Relaxed structures from a DFT study of NH3 adsorbed on fluorinated hexagonal La2O3(0001), with 15.0 F per nm²

They can include metastable forms and reference structures, such as a clean host or a free molecule. Learned potentials proposed many of the starting structures, and made any amorphous part.

A slab (F18H3La36NO45), relaxed in r2SCAN+rVV10 with the first 45 atoms held:
103
Lattice="11.7859 0 0 -5.893 10.2069 0 0 0 28" pbc="T T F"
O 1.963 1.134 5
O 5.891 1.134 5
O 9.82 1.134 5
O -0.001 4.536 5
O 3.927 4.536 5
O 7.856 4.536 5
O -1.966 7.938 5
O 1.963 7.938 5
O 5.891 7.938 5
La -0.001 2.267 5.603
La 3.928 2.267 5.603
La 7.856 2.267 5.603
La -1.965 5.67 5.603
La 1.963 5.67 5.603
La 5.892 5.67 5.603
La -3.93 9.072 5.603
La -0.001 9.072 5.603
La 3.928 9.072 5.603
O 3.926 0 7.106
O 7.855 0 7.106
O 11.784 0 7.106
O 1.962 3.402 7.106
O 5.891 3.402 7.106
O 9.82 3.402 7.106
O -0.002 6.805 7.106
O 3.926 6.805 7.106
O 7.855 6.805 7.106
La 1.96 1.131 8.585
La 5.888 1.131 8.585
La 9.817 1.131 8.585
La -0.005 4.533 8.585
La 3.924 4.533 8.585
La 7.853 4.533 8.585
La -1.969 7.936 8.585
La 1.96 7.936 8.585
La 5.888 7.936 8.585
O -0.004 2.265 9.241
O 3.924 2.265 9.241
O 7.853 2.265 9.241
O -1.968 5.668 9.241
O 1.96 5.668 9.241
O 5.889 5.668 9.241
O -3.933 9.07 9.241
O -0.004 9.07 9.241
O 3.924 9.07 9.241
O 2.006 1.102 10.956
O -2.031 7.898 10.978
O 5.874 7.995 10.975
O 9.706 1.039 11.112
O 5.889 1.28 11.118
O 3.963 4.525 11.144
O 7.942 4.479 11.148
O -0.013 4.567 11.119
O 1.983 7.91 11.134
La 0.022 2.175 11.745
La 7.881 2.248 11.738
La 3.816 2.258 11.671
La 1.968 5.636 11.742
La -1.914 5.741 11.723
La 5.97 5.787 11.716
La 3.941 8.984 11.698
La -3.931 9.086 11.732
La -0.1 9.101 11.746
O 1.741 3.007 13.18
O -0.293 7.224 13.225
O 4.465 6.735 13.264
O -4.072 7.224 13.383
O -2.14 10.012 13.372
O -5.593 10.2 13.39
O -1.306 2.858 13.536
O 1.177 9.952 13.53
F 6.172 4.34 13.661
F 4.31 2.543 14.077
O 1.941 5.695 14.141
F -2.11 5.353 14.227
F 3.657 9.205 14.165
F 7.834 2.407 14.294
La 2.173 1.193 14.757
La 0.161 4.29 14.823
La -2.078 7.812 14.771
La 1.602 7.893 14.831
La 5.834 8.13 14.781
La 3.985 4.917 14.905
La 5.922 1.012 15.117
La 9.945 1.217 15.103
La 7.804 4.559 15.566
F -3.918 9.145 15.635
F 0.234 2.092 15.857
F 2.332 3.581 15.929
F 5.93 5.983 15.928
F -0.124 6.397 15.924
F -0.262 8.996 15.892
F 3.544 7.062 15.977
F 7.954 0.431 16.227
F 5.905 3.237 16.167
F 3.904 0.904 16.285
F 9.713 3.365 16.277
F 5.178 9.773 16.311
F -3.194 6.558 16.425
N 7.668 4.461 18.231
H 6.826 4.027 18.591
H 8.464 3.985 18.642
H 7.693 5.423 18.552

A slab (F18H3La36NO45), relaxed in r2SCAN+rVV10 with the first 45 atoms held:
103
Lattice="11.7859 0 0 -5.893 10.2069 0 0 0 28" pbc="T T F"
O 1.963 1.134 5
O 5.891 1.134 5
O 9.82 1.134 5
O -0.001 4.536 5
O 3.927 4.536 5
O 7.856 4.536 5
O -1.966 7.938 5
O 1.963 7.938 5
O 5.891 7.938 5
La -0.001 2.267 5.603
La 3.928 2.267 5.603
La 7.856 2.267 5.603
La -1.965 5.67 5.603
La 1.963 5.67 5.603
La 5.892 5.67 5.603
La -3.93 9.072 5.603
La -0.001 9.072 5.603
La 3.928 9.072 5.603
O 3.926 0 7.106
O 7.855 0 7.106
O 11.784 0 7.106
O 1.962 3.402 7.106
O 5.891 3.402 7.106
O 9.82 3.402 7.106
O -0.002 6.805 7.106
O 3.926 6.805 7.106
O 7.855 6.805 7.106
La 1.96 1.131 8.585
La 5.888 1.131 8.585
La 9.817 1.131 8.585
La -0.005 4.533 8.585
La 3.924 4.533 8.585
La 7.853 4.533 8.585
La -1.969 7.936 8.585
La 1.96 7.936 8.585
La 5.888 7.936 8.585
O -0.004 2.265 9.241
O 3.924 2.265 9.241
O 7.853 2.265 9.241
O -1.968 5.668 9.241
O 1.96 5.668 9.241
O 5.889 5.668 9.241
O -3.933 9.07 9.241
O -0.004 9.07 9.241
O 3.924 9.07 9.241
O 2.006 1.101 10.956
O -2.031 7.898 10.978
O 5.874 7.995 10.974
O 9.706 1.039 11.111
O 5.889 1.28 11.118
O 3.963 4.525 11.143
O 7.941 4.48 11.148
O -0.013 4.567 11.118
O 1.983 7.91 11.134
La 0.022 2.175 11.745
La 7.881 2.248 11.738
La 3.816 2.258 11.671
La 1.968 5.637 11.742
La -1.913 5.741 11.722
La 5.969 5.787 11.716
La 3.941 8.984 11.698
La -3.932 9.086 11.733
La -0.1 9.101 11.746
O 1.74 3.008 13.18
O -0.292 7.225 13.224
O 4.463 6.736 13.263
O -4.073 7.224 13.386
O -2.14 10.014 13.372
O -5.592 10.201 13.391
O -1.307 2.858 13.535
O 1.177 9.953 13.529
F 6.169 4.341 13.66
F 4.309 2.543 14.078
O 1.94 5.695 14.141
F -2.108 5.354 14.225
F 3.657 9.205 14.165
F 7.832 2.408 14.293
La 2.172 1.194 14.758
La 0.16 4.29 14.822
La -2.077 7.813 14.771
La 1.602 7.894 14.831
La 5.833 8.13 14.783
La 3.983 4.918 14.905
La 5.922 1.013 15.117
La 9.943 1.218 15.102
La 7.801 4.562 15.563
F -3.918 9.145 15.635
F 0.233 2.093 15.856
F 2.331 3.581 15.929
F 5.927 5.984 15.929
F -0.124 6.398 15.924
F -0.262 8.997 15.892
F 3.543 7.063 15.976
F 7.954 0.427 16.225
F 5.907 3.239 16.168
F 3.904 0.904 16.285
F 9.709 3.364 16.276
F 5.178 9.775 16.311
F -3.195 6.559 16.423
N 7.671 4.463 18.225
H 8.441 3.942 18.631
H 6.807 4.07 18.58
H 7.744 5.42 18.553

A slab (F18H3La36NO45), relaxed in r2SCAN+rVV10 with the first 45 atoms held:
103
Lattice="11.7859 0 0 -5.893 10.2069 0 0 0 28" pbc="T T F"
O 1.963 1.134 5
O 5.891 1.134 5
O 9.82 1.134 5
O -0.001 4.536 5
O 3.927 4.536 5
O 7.856 4.536 5
O -1.966 7.938 5
O 1.963 7.938 5
O 5.891 7.938 5
La -0.001 2.267 5.603
La 3.928 2.267 5.603
La 7.856 2.267 5.603
La -1.965 5.67 5.603
La 1.963 5.67 5.603
La 5.892 5.67 5.603
La -3.93 9.072 5.603
La -0.001 9.072 5.603
La 3.928 9.072 5.603
O 3.926 0 7.106
O 7.855 0 7.106
O 11.784 0 7.106
O 1.962 3.402 7.106
O 5.891 3.402 7.106
O 9.82 3.402 7.106
O -0.002 6.805 7.106
O 3.926 6.805 7.106
O 7.855 6.805 7.106
La 1.96 1.131 8.585
La 5.888 1.131 8.585
La 9.817 1.131 8.585
La -0.005 4.533 8.585
La 3.924 4.533 8.585
La 7.853 4.533 8.585
La -1.969 7.936 8.585
La 1.96 7.936 8.585
La 5.888 7.936 8.585
O -0.004 2.265 9.241
O 3.924 2.265 9.241
O 7.853 2.265 9.241
O -1.968 5.668 9.241
O 1.96 5.668 9.241
O 5.889 5.668 9.241
O -3.933 9.07 9.241
O -0.004 9.07 9.241
O 3.924 9.07 9.241
O 2.006 1.101 10.956
O -2.031 7.898 10.978
O 5.875 7.995 10.975
O 9.707 1.039 11.111
O 5.889 1.281 11.118
O 3.963 4.525 11.143
O 7.941 4.479 11.149
O -0.013 4.567 11.119
O 1.983 7.91 11.134
La 0.022 2.175 11.745
La 7.881 2.247 11.738
La 3.816 2.258 11.671
La 1.968 5.637 11.742
La -1.914 5.741 11.722
La 5.969 5.787 11.716
La 3.941 8.984 11.698
La -3.931 9.086 11.733
La -0.1 9.102 11.746
O 1.74 3.008 13.18
O -0.292 7.226 13.225
O 4.464 6.737 13.263
O -4.072 7.224 13.386
O -2.139 10.015 13.372
O -5.592 10.2 13.39
O -1.307 2.858 13.536
O 1.178 9.954 13.528
F 6.169 4.342 13.661
F 4.308 2.545 14.077
O 1.94 5.695 14.14
F -2.108 5.354 14.226
F 3.657 9.207 14.165
F 7.833 2.41 14.293
La 2.173 1.194 14.758
La 0.16 4.291 14.822
La -2.078 7.813 14.771
La 1.602 7.894 14.83
La 5.833 8.132 14.782
La 3.984 4.918 14.905
La 5.922 1.014 15.115
La 9.943 1.219 15.104
La 7.801 4.564 15.563
F -3.918 9.146 15.635
F 0.233 2.094 15.857
F 2.331 3.582 15.929
F 5.928 5.986 15.93
F -0.123 6.399 15.924
F -0.261 8.998 15.89
F 3.543 7.064 15.977
F 7.953 0.43 16.226
F 5.906 3.239 16.167
F 3.905 0.905 16.285
F 9.708 3.365 16.278
F 5.177 9.776 16.312
F -3.194 6.559 16.425
N 7.663 4.469 18.225
H 7.662 5.43 18.549
H 6.83 4.013 18.579
H 8.469 4.011 18.635

A slab (F18H3La36NO45), relaxed in r2SCAN+rVV10 with the first 45 atoms held:
103
Lattice="11.7859 0 0 -5.893 10.2069 0 0 0 28" pbc="T T F"
O 1.963 1.134 5
O 5.891 1.134 5
O 9.82 1.134 5
O -0.001 4.536 5
O 3.927 4.536 5
O 7.856 4.536 5
O -1.966 7.938 5
O 1.963 7.938 5
O 5.891 7.938 5
La -0.001 2.267 5.603
La 3.928 2.267 5.603
La 7.856 2.267 5.603
La -1.965 5.67 5.603
La 1.963 5.67 5.603
La 5.892 5.67 5.603
La -3.93 9.072 5.603
La -0.001 9.072 5.603
La 3.928 9.072 5.603
O 3.926 0 7.106
O 7.855 0 7.106
O 11.784 0 7.106
O 1.962 3.402 7.106
O 5.891 3.402 7.106
O 9.82 3.402 7.106
O -0.002 6.805 7.106
O 3.926 6.805 7.106
O 7.855 6.805 7.106
La 1.96 1.131 8.585
La 5.888 1.131 8.585
La 9.817 1.131 8.585
La -0.005 4.533 8.585
La 3.924 4.533 8.585
La 7.853 4.533 8.585
La -1.969 7.936 8.585
La 1.96 7.936 8.585
La 5.888 7.936 8.585
O -0.004 2.265 9.241
O 3.924 2.265 9.241
O 7.853 2.265 9.241
O -1.968 5.668 9.241
O 1.96 5.668 9.241
O 5.889 5.668 9.241
O -3.933 9.07 9.241
O -0.004 9.07 9.241
O 3.924 9.07 9.241
O 2.006 1.101 10.956
O -2.031 7.898 10.978
O 5.874 7.995 10.975
O 9.707 1.039 11.111
O 5.889 1.28 11.118
O 3.963 4.525 11.143
O 7.942 4.479 11.148
O -0.013 4.567 11.119
O 1.983 7.91 11.134
La 0.022 2.175 11.745
La 7.881 2.247 11.738
La 3.816 2.258 11.671
La 1.968 5.637 11.742
La -1.913 5.741 11.722
La 5.969 5.787 11.716
La 3.941 8.984 11.698
La -3.931 9.086 11.733
La -0.1 9.101 11.746
O 1.74 3.008 13.18
O -0.293 7.225 13.224
O 4.464 6.736 13.263
O -4.072 7.224 13.386
O -2.139 10.015 13.372
O -5.592 10.201 13.391
O -1.306 2.858 13.536
O 1.177 9.953 13.528
F 6.17 4.342 13.661
F 4.309 2.545 14.077
O 1.941 5.696 14.14
F -2.108 5.353 14.226
F 3.657 9.206 14.165
F 7.833 2.408 14.293
La 2.173 1.194 14.758
La 0.161 4.291 14.822
La -2.077 7.813 14.77
La 1.602 7.895 14.831
La 5.834 8.131 14.782
La 3.984 4.918 14.905
La 5.921 1.013 15.115
La 9.944 1.218 15.103
La 7.802 4.562 15.564
F -3.918 9.146 15.635
F 0.233 2.094 15.857
F 2.331 3.582 15.929
F 5.928 5.984 15.93
F -0.124 6.398 15.924
F -0.262 8.997 15.891
F 3.544 7.064 15.976
F 7.953 0.426 16.224
F 5.907 3.238 16.168
F 3.905 0.905 16.285
F 9.708 3.364 16.279
F 5.178 9.775 16.312
F -3.194 6.558 16.424
N 7.664 4.47 18.226
H 7.659 5.431 18.549
H 6.835 4.01 18.583
H 8.474 4.017 18.634

A slab (F18H3La36NO45), relaxed in r2SCAN+rVV10 with the first 45 atoms held:
103
Lattice="11.7859 0 0 -5.893 10.2069 0 0 0 28" pbc="T T F"
O 1.963 1.134 5
O 5.891 1.134 5
O 9.82 1.134 5
O -0.001 4.536 5
O 3.927 4.536 5
O 7.856 4.536 5
O -1.966 7.938 5
O 1.963 7.938 5
O 5.891 7.938 5
La -0.001 2.267 5.603
La 3.928 2.267 5.603
La 7.856 2.267 5.603
La -1.965 5.67 5.603
La 1.963 5.67 5.603
La 5.892 5.67 5.603
La -3.93 9.072 5.603
La -0.001 9.072 5.603
La 3.928 9.072 5.603
O 3.926 0 7.106
O 7.855 0 7.106
O 11.784 0 7.106
O 1.962 3.402 7.106
O 5.891 3.402 7.106
O 9.82 3.402 7.106
O -0.002 6.805 7.106
O 3.926 6.805 7.106
O 7.855 6.805 7.106
La 1.96 1.131 8.585
La 5.888 1.131 8.585
La 9.817 1.131 8.585
La -0.005 4.533 8.585
La 3.924 4.533 8.585
La 7.853 4.533 8.585
La -1.969 7.936 8.585
La 1.96 7.936 8.585
La 5.888 7.936 8.585
O -0.004 2.265 9.241
O 3.924 2.265 9.241
O 7.853 2.265 9.241
O -1.968 5.668 9.241
O 1.96 5.668 9.241
O 5.889 5.668 9.241
O -3.933 9.07 9.241
O -0.004 9.07 9.241
O 3.924 9.07 9.241
O 2.01 1.097 10.965
O -2.042 7.899 10.976
O 5.874 7.998 10.974
O 9.713 1.038 11.116
O 5.885 1.274 11.115
O 3.958 4.523 11.146
O 7.947 4.481 11.144
O -0.006 4.566 11.109
O 1.984 7.913 11.128
La 0.028 2.18 11.748
La 7.874 2.247 11.718
La 3.819 2.259 11.679
La 1.965 5.646 11.738
La -1.905 5.742 11.709
La 5.971 5.79 11.709
La 3.944 8.982 11.703
La -3.938 9.082 11.748
La -0.105 9.094 11.753
O 1.761 3.026 13.181
O -0.307 7.224 13.221
O 4.464 6.715 13.259
O -4.091 7.166 13.409
O -2.164 9.985 13.38
O -5.587 10.204 13.405
O -1.309 2.879 13.529
O 1.153 9.917 13.548
F 6.156 4.23 13.571
F 4.308 2.506 14.112
O 1.926 5.719 14.146
F -2.073 5.357 14.197
F 3.674 9.189 14.165
F 7.835 2.346 14.252
La 2.157 1.181 14.771
La 0.164 4.303 14.83
La 3.941 4.893 14.847
La -2.073 7.803 14.778
La 5.826 8.1 14.842
La 1.608 7.922 14.872
La 9.941 1.219 15.086
La 5.928 0.989 15.161
La 7.805 4.548 15.392
F -3.912 9.126 15.643
F 5.911 5.865 15.822
F 0.213 2.12 15.851
F 2.318 3.581 15.925
F -0.139 6.405 15.92
F -0.288 8.982 15.919
F 3.589 7.059 15.97
F 7.978 0.26 16.162
F 6.09 3.176 16.206
F 3.89 0.893 16.286
F 9.607 3.352 16.254
F 5.202 9.841 16.298
F -3.243 6.476 16.392
H 7.085 7.386 17.667
H 5.428 7.242 17.81
H 6.137 8.733 17.913
N 6.25 7.75 18.104
